Relaxed crystal structures

Fe2MnSb (Fm-3m), relaxed in r2SCAN:
{"group": "Fm-3m", "cell": {"a": 6.064}, "sites": [["Mn", "4a", 0, 0, 0], ["Sb", "4b", 0.5, 0.5, 0.5], ["Fe", "8c", 0.25, 0.25, 0.25]]}

MnFeSb (P63mc), relaxed in r2SCAN:
{"group": "P6_3mc", "cell": {"a": 4.404, "c": 5.879}, "sites": [["Mn", "2a", 0, 0, 0], ["Fe", "2b", "1/3", "2/3", 0.1749], ["Sb", "2b", "1/3", "2/3", 0.7162]]}

Mn5GeSb2 (P21/m), relaxed in r2SCAN:
{"group": "P2_1/m", "cell": {"a": 7.593, "b": 5.316, "c": 7.601, "beta": 102.29}, "sites": [["Mn", "2e", 0.0293, 0.25, 0.378], ["Mn", "2e", 0.2961, 0.25, 0.0749], ["Mn", "2e", 0.6959, 0.25, 0.6276], ["Mn", "4f", 0.3673, 0.5001, 0.7097], ["Ge", "2e", 0.3806, 0.25, 0.4142], ["Sb", "2e", 0.0521, 0.25, 0.7571], ["Sb", "2e", 0.641, 0.25, 0.9712]]}

Mn2CoSb (Imm2), relaxed in r2SCAN:
{"group": "Imm2", "cell": {"a": 3.858, "b": 3.979, "c": 7.894}, "sites": [["Mn", "2a", 0, 0, 0], ["Mn", "2b", 0, 0.5, 0.2524], ["Co", "2a", 0, 0, 0.515], ["Sb", "2b", 0, 0.5, 0.7557]]}

MnCoSb (Fm-3m), relaxed in r2SCAN:
{"group": "Fm-3m", "cell": {"a": 11.672}, "sites": [["Mn", "4a", 0, 0, 0], ["Mn", "4b", 0.5, 0.5, 0.5], ["Mn", "24d", 0, 0.25, 0.25], ["Sb", "8c", 0.25, 0.25, 0.25], ["Sb", "24e", 0.258, 0, 0], ["Co", "32f", 0.1222, 0.1222, 0.1222]]}

Mn3Co3Sb2 (R-3m), relaxed in r2SCAN:
{"group": "R-3m", "cell": {"a": 4.11, "c": 25.379}, "sites": [["Mn", "3a", 0, 0, 0], ["Mn", "6c", 0, 0, 0.2002], ["Co", "6c", 0, 0, 0.1026], ["Co", "3b", 0, 0, 0.5], ["Sb", "6c", 0, 0, 0.3973]]}

Fe2MnSb (Cmcm), relaxed in r2SCAN:
{"group": "Cmcm", "cell": {"a": 4.179, "b": 14.843, "c": 4.151}, "sites": [["Fe", "4c", 0, 0.958, 0.25], ["Fe", "4c", 0, 0.543, 0.25], ["Mn", "4c", 0, 0.1546, 0.25], ["Sb", "4c", 0, 0.3442, 0.25]]}

Fe2MnSb (Cmcm), relaxed in r2SCAN:
{"group": "Cmcm", "cell": {"a": 5.491, "b": 9.73, "c": 4.42}, "sites": [["Fe", "8g", 0.2189, 0.0707, 0.25], ["Mn", "4c", 0, 0.8289, 0.25], ["Sb", "4c", 0, 0.3366, 0.25]]}

Mn2FeSb (Cmcm), relaxed in r2SCAN:
{"group": "Cmcm", "cell": {"a": 5.796, "b": 9.58, "c": 4.468}, "sites": [["Mn", "8g", 0.2443, 0.0912, 0.25], ["Fe", "4c", 0, 0.8596, 0.25], ["Sb", "4c", 0, 0.3339, 0.25]]}

Mn2CoSb (Cmcm), relaxed in r2SCAN:
{"group": "Cmcm", "cell": {"a": 5.809, "b": 9.736, "c": 4.472}, "sites": [["Mn", "8g", 0.2426, 0.0898, 0.25], ["Co", "4c", 0, 0.8705, 0.25], ["Sb", "4c", 0, 0.3343, 0.25]]}

Mn2CoSb (Cmcm), relaxed in r2SCAN:
{"group": "Cmcm", "cell": {"a": 5.633, "b": 9.643, "c": 4.483}, "sites": [["Mn", "8g", 0.2451, 0.0879, 0.25], ["Co", "4c", 0, 0.8682, 0.25], ["Sb", "4c", 0, 0.3336, 0.25]]}
